Relaxed surfaces of LiAlBe2ZnS5 (Cmc21)

Miller indices refer to the conventional cell with roughly a = 3.6 Å, b = 32.1 Å, c = 6.0 Å. A slab's termination, or an adsorbate's site, needn't be the most stable one. Unless it was free, the lattice is the bulk crystal's, which may come from another functional.

A (010) slab (2 Al, 4 Be, 2 Li, 10 S and 2 Zn atoms), relaxed in r2SCAN+rVV10:
20
Lattice="3.5914 0 0 0 5.9361 0 0 0 27.8827" pbc="T T F"
S 0 3.473 6.929
Li 0 5.804 7.244
Al 1.796 2.872 8.126
S 1.796 0.672 8.436
S 1.796 3.771 10.256
Be 1.796 5.911 10.36
S 0 0.559 11.402
Zn 0 2.872 11.417
Be 0 5.9 13.413
S 0 3.735 13.574
S 1.796 0.767 14.309
Be 1.796 2.932 14.47
S 1.796 3.527 16.481
Zn 1.796 5.84 16.465
Be 0 2.942 17.522
S 0 0.803 17.627
S 0 3.64 19.447
Al 0 5.84 19.756
Li 1.796 2.836 20.639
S 1.796 0.505 20.954

A (021) slab (4 Al, 8 Be, 4 Li, 20 S and 4 Zn atoms), relaxed in r2SCAN+rVV10 with the first 16 atoms held:
40
Lattice="3.5914 0 0 -1.7957 17.2614 0 0 0 24.587" pbc="T T F"
Zn 1.796 8.901 10.426
Al 1.796 0.111 10.46
S 1.796 2.402 10.607
S 0 10.296 10.877
Be 0 6.065 11.536
S 1.796 16.533 11.515
Li 1.796 14.091 11.798
S 1.796 7.182 11.983
Be 1.796 3.191 12.604
S 0 4.378 12.783
Be 0 10.983 12.911
S 0 13.026 12.88
Li 0 0.1 13.761
S 1.796 10.193 13.815
S 1.796 1.611 13.899
Be 1.796 8.099 13.952
S 0 2.404 7.139
S 0 10.982 7.183
Be 1.796 1.405 7.455
Be 0 9.185 7.783
S 1.796 8.138 8.156
S 0 16.827 8.281
Li 1.796 15.341 8.44
Be 1.796 6.307 8.951
Al 0 11.905 9.162
Zn 0 3.06 9.32
S 0 5.45 9.445
S 1.796 13.229 9.508
S 0 7.467 14.868
Al 0 13.83 14.947
Zn 0 5.108 15.053
S 1.796 15.237 15.131
Al 1.796 2.276 16.067
Zn 1.796 10.981 16.115
S 1.796 4.503 16.286
S 0 12.34 16.586
Be 0 8.448 16.684
Li 1.796 16.47 17.052
S 0 1.465 17.182
S 1.796 9.067 17.443

A (110) slab (6 Al, 12 Be, 6 Li, 30 S and 6 Zn atoms), relaxed in r2SCAN+rVV10:
60
Lattice="5.9361 0 0 0 16.3078 0 0 0 24.2526" pbc="T T F"
S 0.653 2.826 6.734
S 3.801 4.744 7.175
Al 2.658 2.892 7.53
Be 5.728 4.322 7.727
S 0.835 8.504 7.796
S 3.507 10.76 7.912
S 0.48 15.091 8.117
Be 2.73 8.967 8.307
Zn 5.678 10.412 8.251
Li 2.798 15.12 8.319
Li 0.068 1.062 8.492
S 3.545 1.258 8.685
Zn 2.919 5.551 9.185
S 0.587 5.451 9.269
Be 0.034 7.507 9.43
S 3.781 7.656 9.515
Be 2.968 11.668 9.743
S 0.811 11.753 9.752
Al 5.829 13.918 9.83
S 3.621 13.595 9.942
S 0.663 2.304 10.545
Al 2.858 2.069 10.719
Be 0.005 4.203 10.935
S 3.784 4.176 10.872
S 0.801 8.23 11.292
Be 2.966 8.403 11.353
Zn 5.873 10.412 11.449
S 3.549 10.432 11.48
S 0.576 14.744 11.876
Li 2.986 14.718 11.943
Li 0.018 0.799 12.31
S 3.544 0.773 12.377
S 0.581 5.084 12.773
Zn 2.905 5.104 12.804
Be 5.934 7.114 12.899
S 3.769 7.287 12.96
Be 2.973 11.314 13.317
S 0.816 11.341 13.381
Al 5.826 13.448 13.534
S 3.631 13.213 13.707
S 0.653 1.922 14.31
Al 2.861 1.599 14.422
Be -0.001 3.849 14.51
S 3.779 3.764 14.5
S 0.813 7.861 14.737
Be 3.002 8.01 14.822
S 3.555 10.065 14.984
Zn 5.887 9.965 15.068
S 0.577 14.259 15.567
Li 3.036 14.454 15.761
Li 5.766 0.396 15.934
Be 5.698 6.55 15.946
Zn 2.71 5.105 16.002
S 3.448 0.426 16.135
S 0.539 4.757 16.341
S 3.803 7.012 16.457
Be 2.76 11.195 16.525
Al 5.626 12.625 16.723
S 0.833 10.773 17.078
S 3.621 12.691 17.519

A (170) slab (8 Al, 16 Be, 8 Li, 40 S and 8 Zn atoms), relaxed in r2SCAN+rVV10:
80
Lattice="5.9361 0 0 0 20.5116 0 0 0 25.3773" pbc="T T F"
S 0.595 9.943 6.843
S 3.45 7.524 7.632
Al 2.557 9.503 7.557
S 0.448 13.242 7.609
Li 5.825 7.806 7.659
Zn 2.591 13.26 8.067
S 0.794 16.541 8.124
S 3.745 11.28 8.247
Be 0.011 11.342 8.289
S 0.845 20.319 8.386
Be 2.668 16.647 8.732
S 0.512 3.512 8.809
Be 0.032 14.794 8.925
Li 2.818 3.464 8.998
S 3.751 14.917 9.076
Be 2.719 20.2 9.068
Zn 5.935 18.393 9.235
S 3.58 18.321 9.429
S 3.683 1.336 9.546
Al 5.934 1.563 9.616
Al 2.87 7.241 9.83
S 0.678 7.562 9.854
Li 0.083 5.164 10.402
S 0.568 10.986 10.367
Zn 2.887 11.027 10.483
S 3.585 5.282 10.551
S 0.787 14.392 10.915
Be 2.938 14.541 11.038
Be 0.002 9.035 11.104
S 3.787 8.982 11.054
S 0.821 18.144 11.456
Be 2.962 18.104 11.509
Be 5.933 12.583 11.649
S 0.604 1.293 11.844
S 3.764 12.72 11.782
Li 3.034 1.337 11.897
S 3.55 16.142 12.243
Zn 5.867 16.159 12.168
S 3.641 19.636 12.642
Al 2.875 5.051 12.697
S 0.673 5.277 12.735
Al 5.843 19.863 12.68
S 0.582 8.772 13.134
Zn 2.899 8.755 13.209
Li 0.066 3.065 13.48
S 3.572 3.109 13.533
S 0.796 12.193 13.595
Be 2.965 12.331 13.728
S 3.789 6.769 13.921
Be 5.93 6.81 13.868
Be 5.906 10.372 14.339
S 0.819 15.932 14.323
Be 2.97 15.878 14.273
S 3.755 10.522 14.462
S 0.617 19.632 14.826
Zn 5.855 13.887 14.894
S 3.536 13.927 15.01
Li 3.051 19.75 14.975
S 3.646 17.352 15.523
Al 5.838 17.672 15.547
Al 2.966 2.839 15.761
S 0.715 3.066 15.831
S 0.612 6.592 15.948
Zn 2.967 6.521 16.142
Be 5.687 4.714 16.309
S 0.783 9.996 16.301
Li 5.786 0.938 16.379
Be 3 10.12 16.453
S 3.48 0.89 16.569
Be 5.636 8.267 16.645
S 3.813 4.595 16.991
S 0.777 13.634 17.13
Be 2.979 13.572 17.089
S 3.762 8.372 17.254
Zn 5.559 11.654 17.31
Li 2.857 17.107 17.718
S 0.482 17.39 17.745
S 3.416 11.671 17.768
Al 5.525 15.41 17.82
S 3.563 14.971 18.534

A (130) slab (6 Al, 12 Be, 6 Li, 30 S and 6 Zn atoms), relaxed in r2SCAN+rVV10:
60
Lattice="5.9361 0 0 0 17.0804 0 0 0 24.1908" pbc="T T F"
S 0.483 8.762 7.03
S 0.599 5.34 7.424
Zn 2.635 8.986 7.511
S 3.778 10.859 7.882
S 0.491 1.129 8.072
Li 2.8 1.114 8.2
Al 2.57 5.203 8.212
Be 5.677 10.24 8.159
Be 0.02 7.136 8.284
S 3.752 7.108 8.287
Li 0.053 3.302 8.806
S 0.856 14.558 8.84
S 3.557 3.435 9.01
Al 5.931 16.613 9.444
Be 2.74 14.656 9.533
S 3.679 16.387 9.474
S 0.79 10.929 9.79
Be 2.976 11.102 9.789
Zn 5.884 13.08 10.291
S 0.576 7.53 10.366
Zn 2.901 7.6 10.484
S 3.561 13 10.497
S 0.686 4.117 11.03
Be 5.935 9.447 11.097
Al 2.88 3.847 11.159
S 3.769 9.633 11.156
S 0.618 17.067 11.641
Li 3.049 0.018 11.71
Be 0.01 5.933 11.683
S 3.792 5.885 11.737
Li 0.081 2.247 12.481
Be 2.978 13.413 12.507
S 0.824 13.461 12.454
S 3.586 2.279 12.55
S 0.801 9.713 13.035
Al 5.848 15.499 13.032
Be 2.967 9.898 13.094
S 3.655 15.229 13.161
S 0.593 6.346 13.694
Zn 5.869 11.746 13.707
S 3.544 11.816 13.825
Zn 2.916 6.266 13.9
Be 0.008 8.244 14.402
S 3.758 8.417 14.401
Al 2.963 2.733 14.747
S 0.711 2.959 14.717
Be 5.708 4.69 14.658
S 0.589 15.911 15.18
S 3.824 4.788 15.351
Li 3.021 16.044 15.384
S 0.784 12.238 15.904
Be 2.988 12.21 15.907
Li 5.768 1.152 15.991
Be 2.708 9.106 16.031
Al 5.538 14.143 15.979
S 3.459 1.137 16.119
S 0.81 8.487 16.309
Zn 5.603 10.36 16.68
S 3.567 14.006 16.766
S 3.451 10.584 17.161

A (150) slab (8 Al, 16 Be, 8 Li, 40 S and 8 Zn atoms), relaxed in r2SCAN+rVV10:
80
Lattice="5.9361 0 0 0 18.5293 0 0 0 24.7115" pbc="T T F"
S 0.477 0.723 6.84
Li 2.785 0.675 6.896
S 0.582 5.017 6.94
S 0.826 15.502 6.903
S 0.45 8.408 7.207
S 0.79 11.742 7.225
Be 2.702 15.48 7.588
Al 2.549 4.728 7.682
Zn 2.592 8.493 7.655
Be 2.663 11.931 7.815
S 3.664 17.19 7.781
Li 0.048 2.756 7.895
Al 5.915 17.409 7.866
Zn 5.923 13.728 8.048
S 3.551 2.843 8.111
Be 0.016 6.616 8.15
S 3.747 6.573 8.136
Be 0.032 10.13 8.279
S 3.568 13.697 8.257
S 3.75 10.284 8.417
S 0.594 17.464 10.102
Li 3.003 17.48 10.073
S 0.688 3.168 10.232
Al 2.872 2.852 10.288
S 0.57 6.601 10.272
S 0.788 10.039 10.307
S 0.814 13.817 10.282
Be 2.955 13.783 10.35
Zn 2.888 6.657 10.375
Be 2.939 10.205 10.413
Li 0.062 1.034 11.187
S 3.633 15.482 11.234
Al 5.84 15.683 11.247
S 3.58 1.009 11.307
S 3.795 4.729 11.264
Be 0.012 4.786 11.28
Be 5.934 8.361 11.307
Zn 5.866 11.956 11.294
S 3.765 8.52 11.421
S 3.55 11.969 11.371
S 0.582 4.82 13.341
S 0.797 8.269 13.29
Zn 2.898 4.833 13.417
Be 2.966 8.428 13.405
Be 2.98 12.003 13.431
S 0.827 12.06 13.448
S 0.612 15.78 13.405
Al 2.872 1.106 13.464
S 0.665 1.307 13.477
Li 3.03 15.755 13.524
Be 5.907 6.584 14.299
Zn 5.856 10.132 14.337
S 3.782 2.972 14.429
Be 5.923 3.006 14.362
S 3.756 6.75 14.404
S 3.538 10.188 14.44
Al 5.84 13.937 14.423
S 3.656 13.621 14.48
Li 0.035 17.838 14.639
S 3.562 17.854 14.609
S 0.782 6.505 16.295
Be 3 6.659 16.432
S 0.6 3.092 16.454
S 0.779 10.216 16.576
Be 2.984 10.173 16.562
S 0.583 13.946 16.6
Zn 2.955 3.061 16.664
Li 3.016 14.033 16.817
Al 2.947 17.909 16.846
Be 5.631 4.858 16.896
S 0.696 18.129 16.93
Al 5.517 12.061 17.029
Be 5.67 1.309 17.123
Zn 5.56 8.296 17.056
S 3.758 5.047 17.486
S 3.418 8.382 17.505
S 3.794 1.287 17.809
S 3.55 11.772 17.771
Li 5.753 16.114 17.816
S 3.445 16.066 17.871

A (100) slab (12 Al, 24 Be, 12 Li, 60 S and 12 Zn atoms), relaxed in r2SCAN+rVV10:
120
Lattice="5.9361 0 0 0 32.4172 0 0 0 23.0386" pbc="T T F"
S 3.529 1.313 6.667
S 0.561 31.104 6.667
S 3.598 13.639 6.764
S 0.63 18.779 6.764
Li 5.849 0.969 6.874
Li 2.881 31.449 6.874
S 0.546 5.642 6.961
S 0.815 11.675 6.962
S 3.783 20.743 6.962
S 3.514 26.776 6.961
S 3.802 7.888 7.132
S 0.834 24.529 7.132
Zn 2.72 5.921 7.34
Zn 5.688 26.496 7.34
Al 5.608 13.456 7.543
Al 2.64 18.961 7.543
Be 5.697 7.361 7.578
Be 2.741 12.014 7.564
Be 5.709 20.403 7.564
Be 2.729 25.056 7.578
Al 2.867 2.259 8.454
Al 5.835 30.158 8.454
S 0.666 2.574 8.617
S 3.635 29.843 8.617
S 3.788 4.428 8.684
Be 0.006 4.492 8.651
Li 2.956 15.004 8.722
Li 5.924 17.414 8.722
Be 2.974 27.925 8.651
S 0.82 27.99 8.684
S 0.814 8.516 8.944
Be 3.001 8.665 8.875
Zn 5.877 10.631 8.883
S 0.532 14.974 8.875
S 3.5 17.443 8.875
Zn 2.909 21.786 8.883
Be 0.033 23.752 8.875
S 3.782 23.901 8.944
S 3.546 10.741 8.967
S 0.578 21.676 8.967
Li 0.016 1.209 10.413
S 3.546 1.193 10.425
S 0.578 31.224 10.425
Li 2.984 31.208 10.413
Zn 2.905 5.548 10.508
Zn 5.873 26.869 10.508
S 0.582 5.523 10.553
S 3.77 7.734 10.637
S 3.618 13.725 10.63
S 0.65 18.693 10.63
S 0.802 24.683 10.637
S 3.55 26.894 10.553
Be 5.934 7.549 10.68
S 0.808 11.819 10.702
S 3.776 20.598 10.702
Be 2.966 24.868 10.68
Be 2.965 11.779 10.78
Al 5.815 13.919 10.849
Al 2.847 18.498 10.849
Be 5.933 20.638 10.78
Al 2.847 2.289 12.19
Al 5.815 30.128 12.19
S 3.776 4.389 12.336
Be 5.933 4.43 12.258
S 0.808 28.028 12.336
Be 2.965 27.988 12.258
S 0.65 2.484 12.409
S 0.802 8.475 12.401
Be 2.966 8.659 12.359
Be 5.934 23.758 12.359
S 3.77 23.943 12.401
S 3.618 29.933 12.409
S 3.55 10.686 12.485
Zn 5.873 10.661 12.53
S 0.582 21.732 12.485
Zn 2.905 21.757 12.53
S 0.578 15.016 12.614
Li 2.984 15 12.626
Li 0.016 17.417 12.626
S 3.546 17.402 12.614
S 0.578 5.468 14.072
S 3.782 7.693 14.095
S 0.814 24.724 14.095
S 3.546 26.949 14.072
S 3.5 1.235 14.164
Zn 2.909 5.578 14.156
Be 0.033 7.543 14.163
Be 3.001 24.874 14.163
Zn 5.877 26.839 14.156
S 0.532 31.183 14.164
Li 5.924 1.205 14.317
Li 2.956 31.212 14.317
Be 2.974 11.717 14.388
S 0.82 11.781 14.355
S 3.635 13.634 14.422
S 0.666 18.783 14.422
S 3.788 20.636 14.355
Be 0.006 20.701 14.388
Al 5.835 13.949 14.584
Al 2.867 18.468 14.584
Al 2.64 2.752 15.496
Be 5.709 4.195 15.475
Be 2.729 8.848 15.461
Be 5.697 23.57 15.461
Be 2.741 28.222 15.475
Al 5.608 29.665 15.496
Zn 5.688 10.287 15.699
Zn 2.72 22.13 15.699
S 0.834 8.32 15.907
S 3.802 24.097 15.907
S 3.783 4.534 16.077
S 3.514 10.567 16.078
S 0.546 21.85 16.078
S 0.815 27.883 16.077
Li 2.881 15.24 16.164
Li 5.849 17.177 16.164
S 0.63 2.57 16.275
S 3.598 29.847 16.275
S 0.561 14.896 16.371
S 3.529 17.522 16.371

A (172) slab (10 Al, 20 Be, 10 Li, 50 S and 10 Zn atoms), relaxed in r2SCAN+rVV10 with the first 45 atoms held:
100
Lattice="9.3183 0 0 0.3711 18.0787 0 0 0 26.7937" pbc="T T F"
Be 2.61 16.591 11.132
Be 4.491 11.866 11.337
S 6.388 12.901 11.264
Li 3.638 1.97 11.585
S 8.299 8.276 11.559
Zn 5.833 15.125 11.614
S 7.793 16.359 11.724
Al 6.832 0.48 12.015
S 8.663 1.779 11.984
Al 4.941 5.696 12.04
S 0.344 11.757 11.975
S 1.593 14.944 12.09
S 2.668 0.012 12.452
Zn 6.339 9.114 12.472
Li 8.297 4.118 12.647
S 0.777 5.633 12.677
Be 7.766 12.327 12.841
S 2.1 8.846 12.906
S 4.004 3.918 13.041
Be 0.348 7.593 13.067
Be 9.16 15.577 13.184
S 3.619 11.887 13.315
Be 1.723 10.853 13.389
Li 0.87 0.957 13.636
S 5.531 7.263 13.61
Zn 3.064 14.112 13.665
S 5.024 15.346 13.776
S 5.895 0.765 14.035
S 6.894 10.744 14.026
Al 2.172 4.683 14.091
S 8.143 13.93 14.142
Al 4.434 17.545 14.066
Zn 3.571 8.101 14.523
S 9.589 17.077 14.503
Li 5.529 3.105 14.698
S 7.327 4.62 14.728
Be 4.998 11.314 14.892
S 8.65 7.833 14.957
S 1.236 2.904 15.092
Be 6.898 6.579 15.118
Be 6.392 14.564 15.235
Be 8.273 9.839 15.44
S 0.851 10.874 15.366
S 2.762 6.25 15.661
Li 7.791 18.022 15.688
S 7.17 16.848 7.991
S 8.43 2.032 8.261
S 6.351 7.756 8.364
Be 7.144 0.645 8.612
S 0.433 6.347 8.775
S 7.62 10.85 8.77
Li 4.98 6.008 8.973
Be 6.184 9.465 9.262
S 9.19 13.867 9.251
Be 5.794 17.235 9.311
Zn 8.818 16.122 9.536
Be 3.746 14.163 9.58
S 1.418 17.345 9.598
Al 7.922 6.804 9.666
Be 7.672 12.645 9.654
Al 0.591 1.505 9.882
S 3.011 12.483 9.919
S 2.274 2.829 9.952
Li 7.305 2.968 10.042
S 4.358 15.928 10.034
S 5.578 0.974 10.182
Li 1.508 5.049 10.342
Zn 8.822 10.188 10.535
S 3.481 6.62 10.648
S 6.736 5.098 10.835
S 4.843 9.843 10.844
Be 1.152 13.347 10.79
Be 3.396 8.44 11.333
Zn 0.337 13.106 15.807
S 2.271 14.33 15.84
S 4.13 9.782 16.016
Al 1.65 16.489 16.119
Al 8.767 3.754 16.201
S 5.388 12.953 16.157
S 3.596 17.642 16.178
Li 2.664 1.867 16.676
Be 4.327 5.501 16.69
Be 2.11 9.87 16.706
S 6.663 16.03 16.715
Zn 0.732 7.256 16.789
S 4.405 3.5 16.915
S 5.892 6.822 17.036
Be 5.709 8.879 16.955
Li 4.351 15.124 16.965
S 7.819 1.962 17.249
Zn 7.047 12.037 17.303
S 7.401 9.828 17.38
Al 8.485 15.335 17.672
S 0.112 5.256 17.772
S 8.843 13.195 18.032
Al 6.208 3.139 18.15
S 1.626 8.751 18.163
S 0.75 16.718 18.157
Zn 7.378 5.68 18.52
S 6.324 4.334 19.926
